Relaxed crystal structures

NaLiMgSe2 (P3m1), relaxed in r2SCANh:
{"group": "P3m1", "cell": {"a": 4.251, "c": 7.106}, "sites": [["Na", "1a", 0, 0, 0], ["Li", "1b", "1/3", "2/3", 0.3147], ["Mg", "1c", "2/3", "1/3", 0.59], ["Se", "1b", "1/3", "2/3", 0.7127], ["Se", "1c", "2/3", "1/3", 0.234]]}

MgBe3Se4 (I-42m), relaxed in r2SCANh:
{"group": "I-42m", "cell": {"a": 5.383, "c": 10.637}, "sites": [["Mg", "2a", 0, 0, 0], ["Be", "2b", 0, 0, 0.5], ["Be", "4d", 0, 0.5, 0.25], ["Se", "8i", 0.2724, 0.2724, 0.134]]}

Mg5SeS4 (R-3m), relaxed in r2SCANh:
{"group": "R-3m", "cell": {"a": 3.714, "c": 45.475}, "sites": [["Se", "3a", 0, 0, 0], ["Mg", "6c", 0, 0, 0.298], ["S", "6c", 0, 0, 0.4015], ["Mg", "6c", 0, 0, 0.101], ["S", "6c", 0, 0, 0.1995], ["Mg", "3b", 0, 0, 0.5]]}

NaMg2NSe (P4/mmm), relaxed in r2SCANh:
{"group": "P4/mmm", "cell": {"a": 4.157, "c": 4.608}, "sites": [["N", "1a", 0, 0, 0], ["Na", "1b", 0, 0, 0.5], ["Mg", "2f", 0, 0.5, 0], ["Se", "1d", 0.5, 0.5, 0.5]]}

Mg4N2Se (R-3m), relaxed in r2SCANh:
{"group": "R-3m", "cell": {"a": 3.707, "c": 28.418}, "sites": [["Se", "3a", 0, 0, 0], ["Mg", "6c", 0, 0, 0.2779], ["N", "6c", 0, 0, 0.2106], ["Mg", "6c", 0, 0, 0.1354]]}

Mg4N2Se (R-3m), relaxed in r2SCANh:
{"group": "R-3m", "cell": {"a": 3.532, "c": 26.59}, "sites": [["Se", "3a", 0, 0, 0], ["Mg", "6c", 0, 0, 0.3951], ["N", "6c", 0, 0, 0.2189], ["Mg", "6c", 0, 0, 0.1343]]}

NaMgN (P4/nmm), relaxed in r2SCANh:
{"group": "P4/nmm", "origin": 2, "cell": {"a": 3.812, "c": 5.534}, "sites": [["Mg", "2a", 0.75, 0.25, 0], ["N", "2c", 0.25, 0.25, 0.1707], ["Na", "2c", 0.25, 0.25, 0.5979]]}

NaMg4N3 (R-3m), relaxed in r2SCANh:
{"group": "R-3m", "cell": {"a": 3.483, "c": 29.521}, "sites": [["Na", "3a", 0, 0, 0], ["N", "3b", 0, 0, 0.5], ["N", "6c", 0, 0, 0.2692], ["Mg", "6c", 0, 0, 0.4014], ["Mg", "6c", 0, 0, 0.1988]]}

Mg5SeS4 (I4/m), relaxed in r2SCANh:
{"group": "I4/m", "cell": {"a": 8.3, "c": 5.256}, "sites": [["Se", "2a", 0, 0, 0], ["Mg", "2b", 0, 0, 0.5], ["Mg", "8h", 0.3076, 0.1035, 0], ["S", "8h", 0.1989, 0.3991, 0]]}

Mg5SeS4 (R3m), relaxed in r2SCANh:
{"group": "R3m", "cell": {"a": 3.703, "c": 45.781}, "sites": [["Se", "3a", 0, 0, 0], ["Mg", "3a", 0, 0, 0.3689], ["S", "3a", 0, 0, 0.7347], ["Mg", "3a", 0, 0, 0.1007], ["S", "3a", 0, 0, 0.4667], ["Mg", "3a", 0, 0, 0.8325], ["S", "3a", 0, 0, 0.1993], ["Mg", "3a", 0, 0, 0.8994], ["S", "3a", 0, 0, 0.5986], ["Mg", "3a", 0, 0, 0.2978]]}

Mg5SeS4 (I-4), relaxed in r2SCANh:
{"group": "I-4", "cell": {"a": 9.03, "c": 5.713}, "sites": [["Se", "2a", 0, 0, 0], ["S", "8g", 0.1977, 0.4006, 0.0001], ["Mg", "8g", 0.1036, 0.2057, 0.2599], ["Mg", "2d", 0, 0.5, 0.75]]}
